Relaxed structures from a DFT study of an N vacancy near the interface of pseudomorphic Al0.25Ga0.75N on GaN(0001)

They can include metastable forms and reference structures, such as a clean host or a free molecule. Learned potentials proposed many of the starting structures, and made any amorphous part.

A periodic cell (Al40Ga280N319, charge -1), relaxed in HSE06:
639
Lattice="12.7344 11.0283 0 -12.7344 11.0283 0 0 0 25.7721" pbc="T T T"
N -0.005 1.836 0.704
N -4.786 4.594 0.705
N -1.597 4.593 0.705
N 1.585 4.592 0.706
N 4.772 4.592 0.711
N 6.361 7.348 0.669
N -6.373 7.353 0.667
N -3.19 7.355 0.708
N -0.004 7.351 0.663
N 3.179 7.351 0.711
N -11.144 10.105 0.707
N -7.965 10.108 0.712
N -4.778 10.107 0.714
N -1.598 10.106 0.714
N 1.589 10.105 0.714
N 4.767 10.105 0.713
N 7.955 10.105 0.709
N 11.136 10.103 0.705
N -9.554 12.865 0.662
N -6.372 12.867 0.714
N -3.188 12.864 0.671
N -0.005 12.866 0.715
N 3.178 12.864 0.669
N 6.361 12.866 0.709
N 9.543 12.863 0.658
N -4.783 15.619 0.715
N -1.595 15.619 0.714
N 1.585 15.62 0.713
N 4.771 15.621 0.711
N -3.189 18.379 0.712
N -0.004 18.378 0.666
N 3.179 18.382 0.712
Ga -3.192 3.668 1.325
Ga -0.006 3.674 1.341
Ga 3.178 3.668 1.334
Ga -4.785 6.436 1.334
Ga -1.592 6.437 1.33
Ga 1.581 6.433 1.334
Ga 4.773 6.432 1.342
Ga -9.555 9.189 1.35
Ga -6.373 9.185 1.339
Ga -0.005 9.181 1.34
Ga 6.361 9.181 1.337
Ga 9.545 9.187 1.347
Ga -11.14 11.948 1.329
Ga -7.97 11.95 1.339
Ga -4.776 11.949 1.341
Ga -1.601 11.947 1.341
Ga 1.592 11.946 1.34
Ga 4.765 11.947 1.337
Ga 7.957 11.947 1.332
Ga 11.13 11.946 1.325
Ga -3.189 14.696 1.341
Ga 3.178 14.697 1.337
Ga 6.361 14.702 1.346
Ga -4.786 17.461 1.339
Ga -1.591 17.462 1.337
Ga 1.583 17.463 1.337
Ga 4.776 17.463 1.337
Ga -0.004 20.211 1.333
Ga -3.188 9.189 1.352
Ga 3.178 9.185 1.354
Ga -6.375 14.703 1.355
Ga -0.005 14.702 1.352
N -3.201 3.668 3.277
N -0.013 3.67 3.289
N 3.174 3.671 3.287
N -4.786 6.434 3.29
N -1.598 6.438 3.283
N 1.581 6.429 3.287
N 4.766 6.428 3.299
N -9.556 9.188 3.302
N -6.375 9.189 3.296
N -3.191 9.19 3.304
N -0.007 9.181 3.296
N 3.174 9.181 3.306
N 6.358 9.181 3.293
N 9.541 9.183 3.297
N -11.142 11.943 3.282
N -7.97 11.949 3.296
N -4.782 11.947 3.298
N -1.6 11.943 3.298
N 1.586 11.942 3.297
N 4.764 11.942 3.293
N 7.949 11.942 3.287
N 11.126 11.939 3.277
N -6.379 14.702 3.307
N -3.191 14.698 3.297
N -0.007 14.7 3.304
N 3.175 14.698 3.294
N 6.355 14.7 3.297
N -4.786 17.457 3.294
N -1.596 17.458 3.294
N 1.584 17.46 3.294
N 4.771 17.461 3.293
N -0.006 20.213 3.289
Ga -0.01 1.822 3.907
Ga -4.787 4.594 3.925
Ga -1.612 4.597 3.907
Ga 1.582 4.59 3.925
Ga 4.758 4.589 3.944
Ga -3.19 7.349 3.932
Ga -0.004 7.343 3.942
Ga 3.17 7.34 3.944
Ga 6.357 7.345 3.938
Ga -6.374 7.353 3.937
Ga -11.15 10.108 3.931
Ga -7.966 10.112 3.938
Ga -4.783 10.108 3.937
Ga -1.595 10.103 3.939
Ga 1.583 10.102 3.939
Ga 4.767 10.102 3.934
Ga 7.949 10.104 3.929
Ga 11.134 10.103 3.925
Ga -9.561 12.869 3.941
Ga -6.377 12.863 3.94
Ga -3.19 12.861 3.941
Ga -0.007 12.86 3.937
Ga 3.175 12.861 3.937
Ga 6.357 12.861 3.929
Ga 9.54 12.862 3.922
Ga -4.785 15.618 3.937
Ga -1.6 15.62 3.935
Ga 1.585 15.621 3.934
Ga 4.765 15.622 3.931
Ga -3.192 18.373 3.932
Ga -0.007 18.378 3.935
Ga 3.177 18.379 3.933
N -0.016 1.805 5.848
N -1.63 4.601 5.848
N -4.797 4.596 5.878
N 1.565 4.58 5.87
N 4.75 4.585 5.9
N -0.001 7.336 5.895
N 3.163 7.333 5.9
N 6.356 7.343 5.89
N -6.377 7.356 5.891
N -3.193 7.351 5.886
N -11.15 10.106 5.885
N -7.969 10.117 5.894
N -4.783 10.108 5.893
N -1.593 10.098 5.896
N 1.581 10.099 5.894
N 4.763 10.099 5.889
N 7.947 10.101 5.884
N 11.13 10.095 5.878
N -9.565 12.875 5.895
N -6.38 12.862 5.895
N -3.189 12.859 5.895
N -0.007 12.859 5.892
N 3.173 12.86 5.891
N 6.353 12.861 5.884
N 9.534 12.859 5.873
N -4.787 15.615 5.891
N -1.601 15.618 5.891
N 1.583 15.62 5.889
N 4.762 15.623 5.886
N -3.193 18.37 5.887
N -0.007 18.376 5.889
N 3.176 18.38 5.889
Ga -3.204 3.672 6.508
Ga -0.045 3.652 6.456
Ga -4.784 6.432 6.525
Ga -1.6 6.426 6.523
Ga 4.762 6.425 6.535
Ga -9.559 9.192 6.529
Ga -6.378 9.195 6.531
Ga -3.191 9.186 6.531
Ga -0.004 9.169 6.543
Ga 3.172 9.174 6.533
Ga 6.357 9.182 6.527
Ga 9.54 9.181 6.523
Ga -11.154 11.948 6.523
Ga -4.787 11.946 6.533
Ga -1.597 11.936 6.533
Ga 1.583 11.936 6.531
Ga 4.765 11.938 6.526
Ga 7.946 11.94 6.519
Ga 11.126 11.936 6.508
Ga -7.979 11.957 6.543
Ga -6.386 14.702 6.534
Ga -3.193 14.699 6.53
Ga -0.008 14.698 6.528
Ga 3.174 14.7 6.527
Ga 6.353 14.701 6.522
Ga -4.785 17.453 6.529
Ga -1.599 17.457 6.527
Ga 1.586 17.459 6.527
Ga 4.767 17.461 6.527
Ga -0.008 20.218 6.524
Ga 3.142 3.684 6.563
Ga 1.577 6.394 6.563
N -0.128 3.605 8.354
N -3.233 3.666 8.457
N 3.115 3.707 8.522
N -4.784 6.437 8.48
N -1.596 6.429 8.475
N 1.583 6.36 8.522
N 4.773 6.43 8.482
N -9.556 9.195 8.485
N -6.379 9.202 8.487
N -3.188 9.188 8.487
N 0.002 9.156 8.5
N 3.175 9.171 8.485
N 6.359 9.184 8.48
N 9.538 9.176 8.478
N -4.785 11.949 8.487
N -1.593 11.932 8.488
N 1.585 11.934 8.485
N 4.764 11.938 8.48
N 7.939 11.938 8.472
N 11.106 11.916 8.457
N -11.15 11.952 8.475
N -7.987 11.97 8.5
N -6.386 14.705 8.486
N -3.189 14.697 8.485
N -0.005 14.697 8.485
N 3.174 14.7 8.481
N 6.345 14.701 8.478
N -4.78 17.453 8.482
N -1.593 17.457 8.481
N 1.59 17.46 8.481
N 4.769 17.464 8.482
N -0.004 20.218 8.479
Ga -0.038 1.812 9.081
Ga -4.797 4.596 9.114
Ga -1.637 4.58 9.081
Ga 4.742 4.596 9.135
Ga -3.181 7.344 9.12
Ga 3.169 7.32 9.134
Ga 6.362 7.345 9.121
Ga -6.373 7.361 9.117
Ga -11.15 10.122 9.119
Ga -7.971 10.131 9.127
Ga -4.779 10.111 9.123
Ga -1.583 10.088 9.128
Ga 1.589 10.092 9.127
Ga 4.767 10.097 9.121
Ga 7.949 10.104 9.116
Ga 11.129 10.097 9.115
Ga -6.38 12.871 9.128
Ga -3.186 12.857 9.121
Ga -0.003 12.856 9.122
Ga 3.176 12.86 9.118
Ga 6.355 12.861 9.115
Ga 9.533 12.86 9.101
Ga -4.786 15.617 9.124
Ga -1.597 15.619 9.12
Ga 1.587 15.623 9.119
Ga 4.762 15.625 9.118
Ga -3.19 18.37 9.119
Ga -0.002 18.382 9.116
Ga 3.18 18.386 9.12
Ga 1.399 4.486 9.238
Ga 0.021 7.302 9.158
Ga -9.583 12.912 9.158
N -0.03 1.794 11.035
N -1.648 4.595 11.035
N -4.79 4.604 11.07
N 4.849 4.627 11.075
N 0.108 7.249 11.112
N -3.161 7.346 11.075
N -6.365 7.37 11.071
N 3.249 7.396 11.074
N 6.404 7.368 11.072
N -11.137 10.138 11.075
N -4.769 10.111 11.079
N -1.558 10.075 11.084
N 1.597 10.105 11.082
N 4.792 10.128 11.077
N 7.963 10.116 11.072
N 11.139 10.103 11.07
N -7.967 10.157 11.083
N -6.362 12.87 11.083
N -3.171 12.853 11.075
N 0.004 12.86 11.078
N 3.181 12.869 11.072
N 6.364 12.873 11.072
N 9.537 12.865 11.054
N -9.584 13.012 11.112
N -4.744 15.622 11.079
N -1.582 15.626 11.076
N 1.596 15.63 11.076
N 4.766 15.633 11.075
N -3.171 18.376 11.075
N 0.009 18.391 11.069
N 3.188 18.393 11.076
Ga 0.075 3.723 11.431
Ga -3.193 3.672 11.7
Ga -4.767 6.442 11.706
Ga -1.549 6.412 11.701
Ga 4.815 6.454 11.716
Ga 0.043 9.118 11.719
Ga -9.55 9.213 11.701
Ga -6.374 9.212 11.711
Ga -3.171 9.182 11.703
Ga 3.2 9.202 11.708
Ga 6.377 9.197 11.714
Ga 9.553 9.189 11.7
Ga -4.773 11.949 11.717
Ga -1.58 11.924 11.714
Ga 1.594 11.94 11.716
Ga -11.14 12 11.701
Ga -7.997 12.021 11.719
Ga 4.777 11.957 11.713
Ga 7.958 11.953 11.706
Ga 11.13 11.95 11.7
Ga -6.345 14.71 11.709
Ga -3.166 14.695 11.714
Ga 0.006 14.702 11.702
Ga 3.183 14.705 11.713
Ga 6.362 14.712 11.699
Ga -4.76 17.461 11.715
Ga -1.578 17.466 11.712
Ga 1.596 17.471 11.711
Ga 4.781 17.473 11.711
Ga 0.007 20.235 11.706
Ga 3.143 3.951 11.8
Ga 1.809 6.259 11.799
N 0.056 3.71 13.511
N 6.374 14.712 13.649
N -3.172 3.646 13.662
N -4.799 6.457 13.668
N -1.548 6.458 13.667
N 4.829 6.463 13.688
N -9.546 9.199 13.651
N -6.363 9.162 13.673
N -3.177 9.192 13.652
N 0.01 9.159 13.681
N 3.2 9.204 13.66
N 6.379 9.165 13.678
N 9.56 9.198 13.65
N -11.101 11.976 13.667
N -7.98 11.973 13.68
N -4.738 11.968 13.678
N -1.613 11.964 13.675
N 1.629 11.967 13.678
N 4.753 11.975 13.676
N 7.995 11.972 13.669
N 11.12 11.978 13.662
N -6.345 14.711 13.661
N -3.168 14.67 13.677
N 0.009 14.706 13.652
N 3.19 14.675 13.675
N -4.789 17.484 13.679
N -1.551 17.483 13.674
N 1.569 17.484 13.673
N 4.811 17.485 13.672
N 0.007 20.192 13.669
N 3.227 3.643 13.762
N 1.585 6.487 13.761
Ga 0.017 1.886 14.227
Ga -1.544 4.589 14.227
Ga -4.762 4.6 14.28
Ga 1.613 4.607 14.283
Ga 4.806 4.608 14.315
Al -6.359 7.358 14.27
Ga -3.169 7.35 14.281
Al 0.013 7.359 14.283
Ga 3.21 7.37 14.315
Al 6.384 7.361 14.282
Ga -11.137 10.126 14.281
Ga -7.955 10.119 14.285
Ga -4.766 10.11 14.288
Ga -1.583 10.106 14.286
Ga 1.603 10.108 14.293
Ga 4.786 10.119 14.293
Ga 7.971 10.117 14.288
Ga 11.152 10.124 14.281
Al -9.538 12.875 14.283
Ga -6.36 12.876 14.293
Al -3.174 12.867 14.276
Ga 0.007 12.869 14.29
Al 3.19 12.871 14.276
Ga 6.375 12.877 14.287
Al 9.56 12.875 14.264
Ga -4.76 15.627 14.294
Ga -1.579 15.626 14.29
Ga 1.597 15.628 14.289
Ga 4.784 15.629 14.287
Ga -3.171 18.39 14.29
Al 0.008 18.39 14.272
Ga 3.19 18.392 14.287
N 0.007 1.891 16.209
N -4.797 4.583 16.24
N -1.544 4.577 16.209
N -6.361 7.356 16.168
N -3.177 7.388 16.242
N 0 7.362 16.184
N 6.383 7.361 16.179
N -11.108 10.098 16.242
N -7.982 10.095 16.246
N -4.738 10.094 16.247
N -1.616 10.096 16.247
N 7.999 10.1 16.247
N 11.121 10.1 16.241
N -9.542 12.862 16.184
N -3.176 12.87 16.173
N 0.006 12.905 16.249
N 3.19 12.872 16.173
N 6.374 12.908 16.246
N 9.556 12.872 16.162
N -1.552 15.611 16.248
N 1.568 15.611 16.247
N 4.812 15.611 16.246
N -3.172 18.422 16.248
N 0.007 18.386 16.169
N 3.189 18.421 16.245
N 1.566 4.58 16.254
N 4.826 4.59 16.273
N 3.204 7.399 16.272
N 1.63 10.096 16.253
N 4.756 10.101 16.253
N -6.359 12.906 16.253
N -4.792 15.611 16.253
Ga -3.167 3.676 16.827
Al 0.009 3.682 16.835
Ga 3.192 3.673 16.839
Ga -4.775 6.441 16.842
Ga -1.577 6.433 16.835
Ga 1.593 6.443 16.839
Al -9.546 9.198 16.84
Ga -6.362 9.186 16.845
Al -3.176 9.191 16.841
Al 9.56 9.199 16.841
Ga -11.136 11.962 16.835
Ga -4.761 11.954 16.849
Ga -1.593 11.953 16.849
Ga 1.605 11.955 16.85
Ga 4.776 11.959 16.849
Ga 7.975 11.959 16.844
Ga 11.149 11.965 16.827
Al 0.007 14.708 16.845
Ga 3.19 14.701 16.848
Al 6.376 14.711 16.84
Ga -1.576 17.471 16.848
Ga 1.591 17.471 16.846
Ga 4.788 17.472 16.845
Ga 0.007 20.218 16.842
Ga 4.798 6.446 16.863
Ga 0.005 9.186 16.852
Al 3.193 9.199 16.854
Ga 6.377 9.19 16.851
Ga -7.959 11.954 16.851
Al -6.354 14.708 16.854
Ga -3.174 14.699 16.851
Ga -4.771 17.471 16.852
N 0.002 3.679 18.732
N -9.547 9.194 18.735
N -3.179 9.192 18.736
N 3.189 9.198 18.747
N 9.556 9.195 18.736
N -6.357 14.706 18.747
N 0.005 14.707 18.739
N 6.372 14.709 18.734
N -3.177 3.644 18.792
N 3.19 3.642 18.805
N -4.804 6.455 18.802
N -1.556 6.451 18.799
N 1.565 6.457 18.805
N 4.817 6.457 18.82
N -6.363 9.155 18.805
N 0.004 9.158 18.811
N 6.373 9.158 18.811
N -11.11 11.971 18.799
N -7.985 11.968 18.811
N -4.737 11.967 18.809
N -1.619 11.969 18.808
N 1.628 11.971 18.809
N 4.748 11.972 18.808
N 7.996 11.971 18.803
N 11.117 11.972 18.792
N -3.177 14.669 18.81
N 3.188 14.671 18.807
N -4.8 17.484 18.811
N -1.554 17.483 18.807
N 1.564 17.484 18.806
N 4.812 17.484 18.804
N 0.004 20.184 18.803
Ga 0.003 1.85 19.403
Ga -4.775 4.594 19.401
Ga -1.581 4.593 19.403
Ga 1.59 4.595 19.401
Ga 4.787 4.593 19.409
Al -6.363 7.355 19.405
Ga -3.178 7.361 19.403
Al 0.004 7.353 19.402
Ga 3.187 7.364 19.409
Al 6.375 7.357 19.414
Ga -11.133 10.111 19.403
Ga -7.962 10.108 19.408
Ga -4.764 10.107 19.408
Ga -1.595 10.108 19.41
Ga 1.602 10.11 19.413
Ga 4.775 10.111 19.413
Ga 7.972 10.111 19.408
Ga 11.141 10.113 19.401
Al -9.548 12.87 19.402
Ga -6.361 12.875 19.412
Al -3.179 12.868 19.411
Ga 0.004 12.877 19.411
Al 3.188 12.87 19.41
Ga 6.373 12.879 19.407
Al 9.558 12.872 19.397
Ga -4.775 15.623 19.414
Ga -1.58 15.623 19.411
Ga 1.59 15.623 19.409
Ga 4.787 15.624 19.407
Ga -3.177 18.393 19.409
Al 0.004 18.385 19.407
Ga 3.187 18.393 19.407
N -6.366 7.354 21.297
N 0.001 7.354 21.295
N 6.371 7.355 21.304
N -9.549 12.867 21.295
N -3.182 12.868 21.302
N 3.185 12.868 21.3
N 9.553 12.869 21.29
N 0.002 18.382 21.298
N 0.001 1.877 21.363
N -4.806 4.578 21.362
N -1.558 4.578 21.363
N 1.561 4.578 21.364
N 4.81 4.577 21.37
N -3.182 7.391 21.364
N 3.185 7.392 21.37
N -11.109 10.092 21.364
N -7.99 10.091 21.368
N -4.742 10.092 21.368
N -1.623 10.092 21.369
N 1.625 10.093 21.372
N 4.745 10.093 21.372
N 7.994 10.093 21.367
N 11.112 10.093 21.363
N -6.365 12.904 21.371
N 0.001 12.905 21.371
N 6.369 12.906 21.366
N -4.804 15.606 21.373
N -1.557 15.606 21.37
N 1.561 15.606 21.369
N 4.809 15.607 21.367
N -3.181 18.42 21.369
N 3.185 18.419 21.367
Ga -3.182 3.669 21.965
Al 0.002 3.678 21.966
Ga 3.184 3.669 21.967
Ga -4.781 6.439 21.966
Ga -1.583 6.439 21.966
Ga 1.585 6.438 21.967
Ga 4.784 6.439 21.971
Al -9.55 9.192 21.97
Ga -6.366 9.183 21.97
Al -3.183 9.191 21.971
Ga 0.001 9.182 21.97
Al 3.185 9.192 21.973
Ga 6.369 9.184 21.973
Al 9.553 9.193 21.97
Ga -11.134 11.953 21.966
Ga -7.966 11.953 21.969
Ga -4.766 11.952 21.973
Ga -1.598 11.952 21.973
Ga 1.6 11.953 21.973
Ga 4.77 11.954 21.971
Ga 7.969 11.954 21.966
Ga 11.136 11.954 21.965
Al -6.366 14.705 21.974
Ga -3.182 14.697 21.974
Al 0.001 14.706 21.974
Ga 3.185 14.698 21.971
Al 6.369 14.707 21.968
Ga -4.78 17.467 21.974
Ga -1.582 17.467 21.971
Ga 1.586 17.468 21.97
Ga 4.784 17.468 21.969
Ga 0.001 20.212 21.967
N -3.187 3.636 23.922
N 3.182 3.636 23.925
N -0.002 3.676 23.861
N -4.812 6.454 23.924
N -1.56 6.454 23.924
N 1.556 6.453 23.925
N 4.808 6.453 23.928
N -9.552 9.19 23.864
N -6.369 9.151 23.928
N -3.185 9.191 23.866
N -0.002 9.151 23.928
N 3.182 9.19 23.867
N 6.365 9.15 23.93
N 9.549 9.189 23.863
N -11.109 11.967 23.924
N -7.994 11.967 23.927
N -4.742 11.967 23.931
N -1.628 11.967 23.931
N 1.624 11.967 23.931
N 4.739 11.967 23.929
N 7.991 11.967 23.923
N 11.106 11.966 23.922
N -6.368 14.704 23.868
N -3.185 14.664 23.932
N -0.001 14.704 23.868
N 3.182 14.665 23.929
N 6.364 14.705 23.863
N -4.811 17.48 23.931
N -1.559 17.48 23.929
N 1.556 17.481 23.928
N 4.808 17.482 23.927
N -0.001 20.178 23.924
Ga -0.002 1.843 24.524
Ga -4.783 4.593 24.526
Ga -1.59 4.593 24.524
Ga 1.586 4.592 24.526
Ga 4.778 4.592 24.531
Al -6.369 7.353 24.539
Ga -3.186 7.358 24.528
Al -0.002 7.352 24.537
Ga 3.182 7.356 24.53
Al 6.364 7.351 24.542
Ga -11.14 10.106 24.527
Ga -7.965 10.107 24.531
Ga -4.773 10.107 24.533
Ga -1.598 10.106 24.532
Ga 1.594 10.106 24.533
Ga 4.769 10.106 24.532
Ga 7.961 10.106 24.528
Ga 11.136 10.106 24.526
Al -9.552 12.866 24.536
Ga -6.369 12.871 24.533
Al -3.185 12.865 24.544
Ga -0.002 12.871 24.534
Al 3.181 12.866 24.541
Ga 6.365 12.871 24.528
Al 9.548 12.866 24.533
Ga -4.782 15.62 24.534
Ga -1.589 15.62 24.533
Ga 1.586 15.621 24.532
Ga 4.778 15.621 24.53
Ga -3.185 18.385 24.531
Al -0.002 18.38 24.539
Ga 3.182 18.386 24.53
